Relaxed surfaces of Ti5B8Sn2 (P-6m2)

Miller indices refer to the conventional cell with roughly a = 3.1 Å, c = 20.6 Å. A slab's termination, or an adsorbate's site, needn't be the most stable one. Unless it was free, the lattice is the bulk crystal's, which may come from another functional.

A (0001) slab (8 B, 2 Sn and 5 Ti atoms), relaxed in r2SCAN:
15
Lattice="3.0612 0 0 -1.5306 2.6511 0 0 0 32.0513" pbc="T T F"
Sn 0 1.767 7.19
Ti 0 0 9.684
B 1.531 0.884 11.199
B 0 1.767 11.208
Ti 0 0 12.814
B 1.531 0.884 14.422
B 0 1.767 14.423
Ti 0 0 16.026
B 1.531 0.884 17.629
B 0 1.767 17.629
Ti 0 0 19.238
B 0 1.767 20.843
B 1.531 0.884 20.852
Ti 0 0 22.367
Sn 0 1.767 24.862

A (11-20) slab (56 B, 14 Sn and 35 Ti atoms), relaxed in r2SCAN:
105
Lattice="5.3022 0 0 0 20.3503 0 0 0 23.8836" pbc="T T F"
Sn 1.675 8.651 6.989
Sn 1.675 11.699 6.989
Ti 0.026 6.15 7.282
Ti 0.026 14.2 7.282
Ti 0.011 0 7.409
B 1.816 1.599 7.446
B 3.51 1.603 7.446
Ti 0.016 3.174 7.417
B 1.798 4.786 7.407
B 3.533 4.811 7.395
B 3.533 15.539 7.395
B 1.798 15.564 7.407
Ti 0.016 17.176 7.417
B 3.51 18.747 7.446
B 1.816 18.751 7.446
Sn 4.385 8.669 8.446
Sn 4.385 11.681 8.446
Ti 2.669 6.347 8.789
Ti 2.669 14.003 8.789
Ti 2.662 0 8.908
B 0.888 1.599 8.904
B 4.435 1.599 8.903
Ti 2.66 3.218 8.891
B 0.889 4.817 8.896
B 4.431 4.801 8.888
B 0.889 15.533 8.896
B 4.431 15.549 8.888
Ti 2.66 17.132 8.891
B 0.888 18.751 8.904
B 4.435 18.751 8.903
Sn 1.71 8.717 10.189
Sn 1.71 11.633 10.189
Ti 0.009 0 10.437
B 1.774 1.612 10.43
B 3.546 1.615 10.431
Ti 0.007 3.237 10.438
B 1.767 4.865 10.416
B 3.538 4.882 10.415
Ti 5.298 6.396 10.391
Ti 5.298 13.954 10.391
B 1.767 15.485 10.416
B 3.538 15.468 10.415
Ti 0.007 17.113 10.438
B 1.774 18.738 10.43
B 3.546 18.735 10.431
Ti 2.66 0 11.942
B 0.894 1.616 11.942
B 4.425 1.615 11.942
Ti 2.655 3.251 11.942
B 0.883 4.889 11.942
B 4.414 4.873 11.942
Ti 2.632 6.442 11.942
Sn 4.394 8.721 11.942
Sn 4.394 11.63 11.942
Ti 2.632 13.908 11.942
B 0.883 15.461 11.942
B 4.414 15.477 11.942
Ti 2.655 17.099 11.942
B 0.894 18.734 11.942
B 4.425 18.735 11.942
Ti 0.009 0 13.446
Ti 0.007 3.237 13.446
Ti 0.007 17.113 13.446
B 1.774 1.612 13.454
B 3.546 1.615 13.453
B 1.767 4.865 13.467
B 3.538 4.882 13.469
Ti 5.298 6.396 13.493
Ti 5.298 13.954 13.493
B 1.767 15.485 13.467
B 3.538 15.468 13.469
B 1.774 18.738 13.454
B 3.546 18.735 13.453
Sn 1.71 8.717 13.695
Sn 1.71 11.633 13.695
Ti 2.662 0 14.976
B 0.888 1.599 14.979
B 4.435 1.599 14.98
Ti 2.66 3.218 14.993
B 0.889 4.817 14.988
B 4.431 4.801 14.996
B 0.889 15.533 14.988
B 4.431 15.549 14.996
Ti 2.66 17.132 14.993
B 0.888 18.751 14.979
B 4.435 18.751 14.98
Ti 2.669 6.347 15.095
Ti 2.669 14.003 15.095
Sn 4.385 8.669 15.438
Sn 4.385 11.681 15.438
B 1.816 1.599 16.437
B 3.51 1.603 16.438
B 3.51 18.747 16.438
B 1.816 18.751 16.437
Ti 0.011 0 16.475
Ti 0.016 3.174 16.467
B 1.798 4.786 16.477
B 3.533 4.811 16.489
B 3.533 15.539 16.489
B 1.798 15.564 16.477
Ti 0.016 17.176 16.467
Ti 0.026 6.15 16.602
Ti 0.026 14.2 16.602
Sn 1.675 8.651 16.894
Sn 1.675 11.699 16.894

A (10-13) slab (40 B, 10 Sn and 25 Ti atoms), relaxed in r2SCAN with the first 38 atoms held:
75
Lattice="3.0612 0 0 1.5306 21.8492 0 0 0 29.5628" pbc="T T F"
B 1.531 20.772 11.942
Ti 3.061 3.991 12.026
B 3.061 13.812 12.069
Ti 3.061 18.954 12.181
B 1.531 2.236 12.288
Sn 3.061 9.587 12.315
Ti 1.531 12.068 12.336
B 1.531 17.138 12.42
B 3.061 1.925 13.116
B 3.061 16.815 13.242
Ti 1.531 0.097 13.35
Ti 1.531 14.997 13.481
B 1.531 20.127 13.588
Sn 1.531 5.829 13.693
B 3.061 13.18 13.719
B 3.061 19.807 14.412
Ti 1.531 3.026 14.495
B 1.531 12.847 14.538
Ti 1.531 17.989 14.65
B 3.061 1.27 14.758
Sn 1.531 8.622 14.784
Ti 3.061 11.103 14.805
B 3.061 16.173 14.889
B 1.531 0.96 15.585
B 1.531 15.85 15.712
Ti 1.531 20.981 15.819
Ti 3.061 14.032 15.95
B 3.061 19.162 16.057
Sn 3.061 4.864 16.162
B 1.531 12.215 16.189
B 1.531 18.842 16.881
Ti 3.061 2.061 16.964
B 3.061 11.882 17.007
Ti 3.061 17.024 17.119
B 1.531 0.305 17.227
Sn 3.061 7.657 17.254
Ti 1.531 10.138 17.274
B 1.531 15.208 17.358
B 1.531 3.931 7.644
B 3.061 3.78 8.115
Ti 1.531 1.858 8.49
B 3.061 0.209 8.764
B 3.061 21.639 9.408
Ti 1.531 4.919 9.603
B 3.061 3.159 9.817
Ti 1.531 19.847 9.781
B 3.061 18.176 10.035
B 1.531 2.851 10.65
B 1.531 17.728 10.691
Ti 3.061 1.039 10.931
Sn 3.061 6.928 10.955
Ti 3.061 15.92 11.093
B 3.061 21.06 11.116
B 1.531 14.232 11.359
B 0 0.003 18.067
B 3.061 14.898 18.192
Ti 3.061 20.012 18.224
Ti 1.531 13.068 18.375
B 1.531 18.232 18.602
B 3.061 11.256 18.66
Sn 1.531 3.855 18.817
B 3.061 17.794 19.263
Ti 1.531 1.128 19.407
B 1.531 10.919 19.487
Ti 1.531 16.098 19.521
Ti 3.061 9.153 19.7
Sn 1.531 6.587 19.923
B 3.061 14.279 19.913
B 1.531 13.826 20.554
Ti 3.061 12.146 20.814
B 1.531 10.314 21.187
Sn 3.061 2.685 21.446
B 3.061 9.832 21.841
Ti 1.531 8.283 22.212
Sn 3.061 5.672 22.595

A (11-23) slab (56 B, 14 Sn and 35 Ti atoms), relaxed in r2SCAN with the first 47 atoms held:
105
Lattice="5.3022 0 0 2.6511 20.8619 0 0 0 27.4775" pbc="T T F"
Ti 5.302 1.786 11.46
Ti 5.302 16.044 11.539
B 1.767 3.352 11.813
B 3.535 3.364 11.816
Sn 4.418 10.378 11.829
B 3.535 17.611 11.892
B 7.07 17.612 11.892
Ti 5.302 4.854 12.152
Ti 5.302 19.177 12.246
Ti 2.651 12.639 12.339
B 3.535 20.744 12.599
B 7.07 20.743 12.599
Sn 1.767 7.115 12.662
B 4.418 14.141 12.678
B 6.186 14.129 12.676
Ti 2.651 1.449 12.953
Ti 2.651 15.707 13.032
B 0.884 3.027 13.309
B 4.418 3.015 13.306
Sn 1.767 10.041 13.322
B 4.418 17.275 13.386
B 6.186 17.274 13.385
Ti 2.651 4.517 13.645
Ti 2.651 18.841 13.739
Ti 5.302 12.302 13.833
B 4.418 20.406 14.092
B 6.186 20.407 14.092
Sn 4.418 6.778 14.155
B 1.767 13.804 14.171
B 3.535 13.792 14.169
Ti 5.302 1.112 14.446
Ti 5.302 15.37 14.525
B 1.767 2.678 14.799
B 3.535 2.69 14.802
Sn 4.418 9.704 14.815
B 3.535 16.937 14.878
B 7.07 16.938 14.879
Ti 5.302 4.18 15.138
Ti 5.302 18.504 15.232
Ti 2.651 11.965 15.326
Sn 1.767 6.442 15.648
B 3.535 20.07 15.585
B 7.07 20.069 15.585
B 4.418 13.467 15.664
B 6.186 13.455 15.662
Ti 2.651 0.776 15.939
Ti 2.651 15.033 16.018
Sn 1.85 11.777 6.986
Ti 5.312 13.979 7.82
B 3.523 15.24 8.254
B 7.094 15.234 8.261
Sn 4.449 11.225 8.357
Ti 5.308 16.795 8.612
B 3.503 18.298 8.982
B 7.105 18.3 8.982
Ti 2.661 13.425 9.309
Ti 5.305 19.859 9.297
B 4.458 0.547 9.689
B 0.85 0.551 9.688
B 4.427 14.881 9.701
B 6.187 14.866 9.705
Ti 2.659 2.098 10.014
Sn 1.76 10.69 9.994
Ti 2.653 16.422 10.053
B 0.861 3.716 10.379
B 4.443 3.692 10.384
B 4.426 17.98 10.411
B 6.182 17.979 10.413
Ti 2.655 5.052 10.607
Ti 5.295 13.006 10.821
Ti 2.652 19.526 10.761
B 1.775 0.219 11.108
B 3.53 0.218 11.109
Sn 4.273 7.501 11.068
B 3.537 14.473 11.182
B 7.066 14.489 11.189
B 0.886 2.346 16.296
B 4.415 2.33 16.289
Sn 1.622 9.318 16.41
B 4.426 16.601 16.37
B 6.181 16.601 16.368
Ti 2.644 3.813 16.657
Ti 2.652 18.155 16.716
Ti 5.306 11.767 16.871
B 1.792 13.128 17.094
B 3.512 13.103 17.098
B 4.426 19.701 17.067
B 6.182 19.702 17.065
Ti 5.304 0.398 17.425
Sn 4.411 6.13 17.483
Ti 5.31 14.721 17.464
B 1.776 1.938 17.776
B 3.535 1.954 17.773
B 3.502 16.269 17.789
B 7.109 16.272 17.789
Ti 5.312 3.394 18.169
Ti 5.305 17.822 18.18
B 3.503 19.383 18.496
B 7.105 19.381 18.495
Ti 2.657 0.024 18.865
Sn 1.798 5.594 19.121
B 0.872 1.58 19.223
B 4.443 1.586 19.216
Ti 2.661 2.841 19.657
Sn 4.501 5.042 20.491

A (11-23) slab (56 B, 14 Sn and 35 Ti atoms), relaxed in r2SCAN:
105
Lattice="5.3022 0 0 2.6511 20.8619 0 0 0 25.0726" pbc="T T F"
Sn 4.403 11.382 7.217
Ti 5.313 16.866 7.485
B 3.464 4.098 7.841
B 3.514 18.271 7.78
B 7.107 18.269 7.78
B 1.871 4.089 7.85
Ti 5.337 5.328 7.92
Ti 2.685 13.553 8.096
Ti 5.314 19.907 8.135
Sn 1.647 7.835 8.159
B 0.851 0.591 8.53
B 4.465 0.586 8.524
Sn 1.72 10.814 8.479
B 4.442 14.967 8.492
B 6.182 14.954 8.479
Ti 2.662 2.122 8.833
Ti 2.659 16.43 8.89
B 0.895 3.706 9.191
B 4.432 3.691 9.177
B 4.43 18.004 9.231
B 6.192 18.002 9.233
Ti 5.315 13.084 9.473
Ti 2.686 5.273 9.555
Sn 4.425 7.533 9.617
Ti 2.659 19.543 9.557
B 1.777 0.245 9.946
B 3.54 0.248 9.947
B 3.546 14.528 9.939
B 7.075 14.534 9.934
Ti 5.31 1.811 10.331
Sn 4.356 10.415 10.269
Ti 5.31 16.073 10.351
B 1.773 3.4 10.689
B 3.536 3.413 10.691
B 3.543 17.637 10.711
B 7.076 17.638 10.712
Ti 5.295 4.886 11.008
Ti 2.643 12.652 11.002
Ti 5.309 19.194 11.072
Sn 1.676 7.215 11.38
B 4.42 14.125 11.414
B 6.186 14.11 11.409
B 3.544 20.755 11.429
B 7.074 20.754 11.428
Ti 2.654 1.481 11.801
Ti 2.655 15.696 11.809
Sn 1.765 10.051 11.982
B 0.882 3.075 12.182
B 4.418 3.057 12.175
B 4.424 17.279 12.178
B 6.193 17.278 12.179
Ti 5.287 12.229 12.505
Ti 2.658 18.841 12.536
Ti 2.636 4.59 12.567
B 3.533 13.744 12.891
B 1.767 13.762 12.898
B 4.424 20.402 12.894
B 6.193 20.403 12.894
Sn 4.416 6.768 13.09
Ti 5.306 1.123 13.263
Ti 5.305 15.338 13.271
B 3.544 16.926 13.643
B 7.074 16.927 13.645
B 1.769 2.694 13.659
B 3.535 2.709 13.664
Sn 4.327 9.604 13.693
Ti 5.309 18.487 14
Ti 5.295 4.167 14.071
Ti 2.644 11.934 14.064
B 4.424 13.419 14.384
B 6.187 13.406 14.381
B 3.543 20.044 14.361
B 7.076 20.043 14.361
Ti 2.659 0.746 14.721
Ti 2.659 15.008 14.742
Sn 1.705 6.404 14.803
B 0.895 2.291 15.133
B 4.424 2.285 15.139
B 4.428 16.574 15.127
B 6.192 16.571 15.126
Sn 1.774 9.286 15.455
Ti 5.337 11.547 15.518
Ti 2.659 18.138 15.516
Ti 2.664 3.735 15.6
B 4.43 19.677 15.841
B 6.192 19.679 15.84
B 1.781 13.128 15.896
B 3.546 13.113 15.881
Ti 5.31 0.389 16.183
Ti 5.313 14.697 16.24
B 3.502 16.228 16.542
B 7.116 16.233 16.549
B 1.791 1.852 16.581
B 3.531 1.865 16.594
Sn 4.371 6.006 16.594
Sn 4.298 8.984 16.914
Ti 5.314 17.774 16.938
Ti 5.336 3.266 16.976
Ti 2.686 11.491 17.153
B 4.522 12.73 17.222
B 6.115 12.722 17.231
B 3.514 19.41 17.293
B 7.107 19.412 17.293
Ti 5.313 20.815 17.588
Sn 1.752 5.437 17.855

A (11-22) slab (56 B, 14 Sn and 35 Ti atoms), relaxed in r2SCAN with the first 41 atoms held:
105
Lattice="5.3022 0 0 0 20.5792 0 0 0 26.3625" pbc="T T F"
Ti 2.651 5.604 11.1
Ti 0 16.492 11.19
Sn 4.418 7.896 11.445
B 1.767 18.082 11.429
B 3.535 18.08 11.429
Ti 0 19.668 11.668
B 1.767 0.676 11.906
B 3.535 0.677 11.907
Sn 4.418 10.862 11.891
Ti 0 2.266 12.146
Ti 2.651 13.154 12.236
B 1.767 3.853 12.384
B 3.535 3.865 12.386
B 0.884 14.665 12.463
B 4.418 14.677 12.465
Ti 0 5.376 12.613
Ti 2.651 16.264 12.703
B 0.884 17.853 12.942
B 4.418 17.854 12.943
Sn 1.767 7.668 12.958
Ti 2.651 19.441 13.181
B 0.884 0.45 13.42
B 4.418 0.449 13.42
Sn 1.767 10.634 13.404
Ti 2.651 2.038 13.659
Ti 0 12.926 13.749
B 0.884 3.638 13.9
B 4.418 3.626 13.898
B 1.767 14.449 13.978
B 3.535 14.437 13.976
Ti 2.651 5.148 14.127
Ti 0 16.036 14.217
Sn 4.418 7.441 14.472
B 1.767 17.626 14.456
B 3.535 17.625 14.456
Ti 0 19.213 14.695
B 1.767 0.221 14.934
B 3.535 0.222 14.934
Sn 4.418 10.406 14.918
Ti 0 1.811 15.173
Ti 2.651 12.699 15.263
Sn 1.811 11.751 6.942
Ti 0.025 14.179 7.619
B 1.797 15.447 7.98
B 3.525 15.437 7.963
Ti 0.008 17.027 8.219
Sn 4.472 11.522 8.326
B 3.503 18.549 8.478
B 1.805 18.552 8.479
Ti 0.004 20.133 8.678
B 1.807 1.126 8.955
B 3.503 1.13 8.953
Ti 2.66 13.697 9.133
Ti 0.011 2.699 9.168
B 1.789 4.31 9.427
B 3.514 4.338 9.419
B 0.885 15.181 9.446
B 4.429 15.194 9.439
Ti 0.008 5.681 9.558
Ti 2.655 16.755 9.683
Sn 1.646 8.123 9.833
B 0.881 18.339 9.927
B 4.426 18.339 9.925
Sn 1.728 11.063 10.01
Ti 2.653 19.909 10.161
B 0.88 0.903 10.396
B 4.426 0.904 10.394
Ti 2.651 2.5 10.622
Ti 5.298 13.399 10.701
B 0.882 4.07 10.887
B 4.422 4.06 10.877
B 1.765 14.906 10.949
B 3.538 14.891 10.942
B 1.765 3.396 15.413
B 3.538 3.412 15.421
B 0.882 14.232 15.476
B 4.422 14.242 15.486
Ti 5.298 4.903 15.661
Ti 2.651 15.802 15.741
B 0.88 17.399 15.967
B 4.426 17.398 15.968
Ti 2.653 18.972 16.201
Sn 1.728 7.24 16.353
B 0.881 20.543 16.435
B 4.426 20.543 16.437
Sn 1.646 10.18 16.529
Ti 2.655 1.548 16.679
Ti 0.008 12.621 16.804
B 0.885 3.121 16.916
B 4.429 3.109 16.924
B 1.789 13.993 16.935
B 3.514 13.965 16.944
Ti 2.66 4.605 17.23
Ti 0.011 15.604 17.195
B 1.807 17.177 17.408
B 3.503 17.173 17.41
Ti 0.004 18.749 17.685
B 1.805 20.33 17.884
B 3.503 20.332 17.885
Sn 4.472 6.781 18.036
Ti 0.008 1.276 18.143
B 1.797 2.855 18.382
B 3.525 2.866 18.4
Ti 0.025 4.124 18.743
Sn 1.811 6.552 19.421

A (11-21) slab (56 B, 14 Sn and 35 Ti atoms), relaxed in r2SCAN:
105
Lattice="5.3022 0 0 2.6511 20.4077 0 0 0 25.1591" pbc="T T F"
Sn 1.739 11.919 6.947
Ti 5.33 14.258 7.416
B 3.531 15.582 7.654
B 7.098 15.597 7.665
Ti 5.317 17.178 7.808
B 3.508 18.736 7.971
B 7.116 18.739 7.966
Ti 5.314 20.329 8.063
B 0.858 1.513 8.234
B 4.465 1.509 8.233
Ti 2.667 3.075 8.333
Sn 4.383 11.533 8.256
B 0.879 4.703 8.447
Ti 2.676 6.035 8.428
Sn 4.307 8.53 8.362
B 4.449 4.675 8.457
Ti 2.672 13.921 8.911
B 4.432 15.432 9.139
B 6.193 15.417 9.147
Ti 2.662 17.012 9.282
B 4.434 18.617 9.423
B 6.189 18.617 9.424
Ti 2.66 20.206 9.559
B 1.783 1.387 9.686
B 3.538 1.388 9.687
Ti 5.31 2.999 9.81
Sn 1.747 8.437 9.807
B 1.78 4.578 9.934
B 3.54 4.592 9.943
Ti 5.32 6.122 9.96
Sn 1.697 11.389 10.064
Ti 5.299 13.709 10.491
B 3.539 15.217 10.655
B 7.07 15.236 10.658
Ti 5.308 16.854 10.819
B 3.546 18.471 10.943
B 7.075 18.474 10.942
Ti 5.311 20.076 11.083
B 0.894 1.275 11.208
B 4.425 1.273 11.207
Ti 2.658 2.894 11.351
B 0.886 4.535 11.464
B 4.419 4.517 11.464
Ti 2.644 6.042 11.566
Sn 4.353 8.37 11.554
Sn 4.403 11.268 11.818
Ti 2.632 13.525 12.035
B 4.416 15.095 12.175
B 6.185 15.076 12.174
Ti 2.656 16.708 12.31
B 4.425 18.341 12.447
B 6.197 18.34 12.446
Ti 2.66 19.949 12.58
B 1.774 1.148 12.712
B 3.545 1.149 12.713
Ti 5.307 2.781 12.849
B 1.765 4.394 12.984
B 3.534 4.413 12.985
Ti 5.283 5.964 13.124
Sn 1.752 8.222 13.341
Sn 1.702 11.119 13.605
Ti 5.295 13.447 13.594
B 3.537 14.955 13.695
B 7.07 14.972 13.695
Ti 5.309 16.596 13.808
B 3.545 18.214 13.951
B 7.076 18.216 13.952
Ti 5.311 19.821 14.076
B 0.895 1.019 14.217
B 4.424 1.016 14.217
Ti 2.656 2.635 14.34
B 0.888 4.272 14.504
B 4.419 4.253 14.501
Ti 2.648 5.78 14.668
Sn 4.348 8.1 15.095
Ti 2.669 13.367 15.199
B 4.431 14.911 15.225
B 6.191 14.898 15.216
Ti 2.659 16.49 15.349
Sn 4.399 11.052 15.352
B 4.434 18.103 15.474
B 6.189 18.102 15.472
Ti 2.66 19.691 15.6
B 1.783 0.872 15.737
B 3.538 0.873 15.735
Ti 5.313 2.478 15.877
B 1.781 4.057 16.02
B 3.542 4.072 16.012
Ti 5.323 5.568 16.248
Ti 5.327 13.454 16.731
B 3.53 14.787 16.712
B 7.1 14.814 16.702
Sn 1.656 10.959 16.797
Ti 5.318 16.414 16.826
Sn 1.732 7.956 16.903
B 3.509 17.976 16.925
B 7.116 17.981 16.927
Ti 5.314 19.568 17.096
B 0.857 0.753 17.188
B 4.465 0.75 17.193
Ti 2.666 2.311 17.352
B 0.88 3.907 17.505
B 4.447 3.893 17.494
Ti 2.678 5.232 17.743
Sn 4.39 7.57 18.212

A (10-12) slab (40 B, 10 Sn and 25 Ti atoms), relaxed in r2SCAN with the first 39 atoms held:
75
Lattice="3.0612 0 0 0 21.0296 0 0 0 29.7782" pbc="T T F"
Sn 0 10.406 11.644
B 0 17.693 11.716
B 1.531 21.023 11.671
Ti 0 4.815 12.014
Ti 1.531 15.916 12.166
B 1.531 3.102 12.481
B 0 20.801 12.526
B 0 14.14 12.617
Ti 1.531 19.024 12.976
B 0 2.891 13.339
B 0 17.249 13.427
Sn 1.531 6.836 13.454
B 1.531 13.905 13.469
Ti 1.531 1.104 13.786
Ti 0 12.204 13.939
Sn 1.531 9.738 14.21
B 0 20.355 14.236
B 1.531 17.025 14.282
Ti 1.531 4.147 14.579
Ti 0 15.247 14.732
B 0 2.434 15.046
B 1.531 20.133 15.092
B 1.531 13.471 15.182
Ti 0 18.356 15.542
B 1.531 2.223 15.905
Sn 0 6.167 16.019
B 0 13.236 16.034
B 1.531 16.58 15.992
Ti 0 0.435 16.352
Ti 1.531 11.536 16.504
Sn 0 9.069 16.775
B 0 16.356 16.847
B 1.531 19.686 16.802
Ti 0 3.478 17.145
Ti 1.531 14.579 17.297
B 1.531 1.766 17.612
B 0 12.803 17.748
B 0 19.465 17.657
Ti 1.531 17.688 18.107
B 1.531 4.247 7.668
B 0 4.152 8.153
Ti 1.531 2.289 8.751
B 0 0.685 9.216
Ti 1.531 5.457 9.499
B 1.531 0.341 9.903
B 0 3.737 9.917
B 1.531 14.687 10.349
Ti 0 19.637 10.497
Sn 0 7.608 10.608
B 1.531 3.526 10.781
B 0 14.526 10.845
B 1.531 18.004 10.948
Ti 0 1.762 11.271
Ti 1.531 12.793 11.448
B 0 1.564 18.48
B 1.531 12.553 18.583
B 0 15.931 18.557
Sn 1.531 5.472 18.79
Ti 1.531 20.786 18.852
Ti 0 10.862 19.065
B 1.531 15.715 19.413
B 0 19.073 19.44
Sn 1.531 8.328 19.537
Ti 1.531 2.831 19.684
Ti 0 13.898 19.812
B 1.531 18.715 20.145
B 1.531 12.139 20.306
Ti 0 17.06 20.596
B 0 11.907 21.168
B 1.531 15.316 21.178
Sn 0 4.616 21.543
Ti 1.531 10.211 21.607
B 0 14.961 21.877
Ti 1.531 13.352 22.247
Sn 0 7.741 22.341

A (10-11) slab (32 B, 8 Sn and 20 Ti atoms), relaxed in r2SCAN with the first 25 atoms held:
60
Lattice="3.0612 0 0 1.5306 20.5222 0 0 0 26.5163" pbc="T T F"
Ti 1.531 16.652 11.109
B 1.531 4.219 11.272
Sn 3.061 11.12 11.28
Ti 1.531 19.837 11.524
B 3.061 14.946 11.778
Ti 3.061 2.501 11.939
B 3.061 18.132 12.193
Ti 3.061 5.619 12.345
B 1.531 0.792 12.608
B 1.531 14.819 12.653
B 1.531 3.978 13.023
B 1.531 18.016 13.069
Ti 3.061 13.191 13.332
B 3.061 0.679 13.484
Sn 1.531 7.804 13.521
Ti 3.061 16.309 13.738
B 3.061 3.876 13.901
Sn 1.531 10.778 13.909
Ti 3.061 19.495 14.153
B 1.531 14.603 14.407
Ti 1.531 2.158 14.568
B 1.531 17.789 14.822
Ti 1.531 5.277 14.974
B 3.061 0.45 15.237
B 3.061 14.477 15.282
B 1.531 1.392 7.657
B 1.531 4.617 8.084
B 3.061 1.253 8.157
B 3.061 4.638 8.61
Ti 3.061 20.06 8.993
Ti 1.531 2.822 9.351
B 1.531 15.203 9.459
B 1.531 18.524 9.637
Ti 1.531 6.006 9.801
B 3.061 1.081 9.965
B 3.061 15.103 9.97
B 3.061 4.356 10.394
B 3.061 18.327 10.407
Sn 3.061 8.247 10.632
Ti 1.531 13.466 10.787
B 1.531 0.995 10.852
B 3.061 3.654 15.661
B 3.061 17.677 15.681
Ti 1.531 12.838 15.943
B 1.531 0.344 16.122
Sn 3.061 7.462 16.332
Ti 1.531 15.946 16.317
B 1.531 3.541 16.547
Sn 3.061 10.394 16.747
Ti 1.531 19.114 16.703
Ti 3.061 1.85 17.027
B 3.061 14.26 17.031
B 3.061 17.51 17.498
Ti 3.061 4.957 17.592
B 1.531 14.133 17.909
B 1.531 17.251 18.231
Ti 3.061 12.525 18.577
Ti 3.061 15.691 18.809
Sn 1.531 6.966 19.172
Sn 1.531 10.166 19.611
